Relaxed crystal structures

Sc2Ru12P7 (P-6), relaxed in r2SCAN:
{"group": "P-6", "cell": {"a": 9.288, "c": 3.889}, "sites": [["Sc", "1a", 0, 0, 0], ["Sc", "1d", "1/3", "2/3", 0.5], ["Ru", "3j", 0.0933, 0.4018, 0], ["Ru", "3j", 0.3927, 0.2242, 0], ["Ru", "3k", 0.0596, 0.7793, 0.5], ["Ru", "3k", 0.5445, 0.1256, 0.5], ["P", "1e", "2/3", "1/3", 0], ["P", "3j", 0.0942, 0.6432, 0], ["P", "3k", 0.2642, 0.0512, 0.5]]}

Th2Ru12P7 (P-6), relaxed in r2SCAN:
{"group": "P-6", "cell": {"a": 9.446, "c": 3.945}, "sites": [["Th", "1a", 0, 0, 0], ["Th", "1d", "1/3", "2/3", 0.5], ["Ru", "3j", 0.0945, 0.4021, 0], ["Ru", "3j", 0.3966, 0.2219, 0], ["Ru", "3k", 0.055, 0.7746, 0.5], ["Ru", "3k", 0.5444, 0.122, 0.5], ["P", "1e", "2/3", "1/3", 0], ["P", "3j", 0.0831, 0.6427, 0], ["P", "3k", 0.2714, 0.047, 0.5]]}

Hf2Ru12P7 (P-6), relaxed in r2SCAN:
{"group": "P-6", "cell": {"a": 9.29, "c": 3.862}, "sites": [["Hf", "1a", 0, 0, 0], ["Hf", "1d", "1/3", "2/3", 0.5], ["Ru", "3j", 0.1002, 0.4054, 0], ["Ru", "3j", 0.3919, 0.2218, 0], ["Ru", "3k", 0.0577, 0.7819, 0.5], ["Ru", "3k", 0.5405, 0.1184, 0.5], ["P", "1e", "2/3", "1/3", 0], ["P", "3j", 0.0902, 0.6392, 0], ["P", "3k", 0.2616, 0.0502, 0.5]]}

La2Pd7Al12 (P-6), relaxed in r2SCAN:
{"group": "P-6", "cell": {"a": 9.93, "c": 4.229}, "sites": [["La", "1a", 0, 0, 0], ["La", "1d", "1/3", "2/3", 0.5], ["Pd", "1e", "2/3", "1/3", 0], ["Pd", "3j", 0.0168, 0.4554, 0], ["Pd", "3k", 0.2503, 0.2453, 0.5], ["Al", "3j", 0.1502, 0.764, 0], ["Al", "3j", 0.3779, 0.2086, 0], ["Al", "3k", 0.0138, 0.28, 0.5], ["Al", "3k", 0.5481, 0.4159, 0.5]]}

La2Ru12P7 (P-6), relaxed in r2SCAN:
{"group": "P-6", "cell": {"a": 9.455, "c": 3.962}, "sites": [["La", "1a", 0, 0, 0], ["La", "1d", "1/3", "2/3", 0.5], ["Ru", "3j", 0.0883, 0.3981, 0], ["Ru", "3j", 0.398, 0.2236, 0], ["Ru", "3k", 0.0564, 0.7725, 0.5], ["Ru", "3k", 0.5482, 0.1278, 0.5], ["P", "1e", "2/3", "1/3", 0], ["P", "3j", 0.0858, 0.646, 0], ["P", "3k", 0.2744, 0.0476, 0.5]]}

Th2Ru12As7 (P-6), relaxed in r2SCAN:
{"group": "P-6", "cell": {"a": 9.763, "c": 4.009}, "sites": [["Th", "1a", 0, 0, 0], ["Th", "1d", "1/3", "2/3", 0.5], ["Ru", "3j", 0.0994, 0.3995, 0], ["Ru", "3j", 0.3933, 0.2141, 0], ["Ru", "3k", 0.0509, 0.7738, 0.5], ["Ru", "3k", 0.5476, 0.1171, 0.5], ["As", "1e", "2/3", "1/3", 0], ["As", "3j", 0.0767, 0.6334, 0], ["As", "3k", 0.2684, 0.0444, 0.5]]}
